Relaxed crystal structures

Al5C3N (P63/mmc), relaxed in HSE06:
{"group": "P6_3/mmc", "cell": {"a": 3.323, "c": 20.796}, "sites": [["Al", "2c", "1/3", "2/3", 0.25], ["Al", "4e", 0, 0, 0.154], ["Al", "4f", "1/3", "2/3", 0.0479], ["C", "2a", 0, 0, 0], ["C", "4f", "1/3", "2/3", 0.14], ["N", "2b", 0, 0, 0.25]]}

ZnCN2 (P42/mmc), relaxed in HSE06:
{"group": "P4_2/mmc", "cell": {"a": 5.221, "c": 5.754}, "sites": [["Zn", "2e", 0, 0, 0.25], ["C", "2d", 0, 0.5, 0.5], ["N", "4j", 0.2673, 0, 0]]}
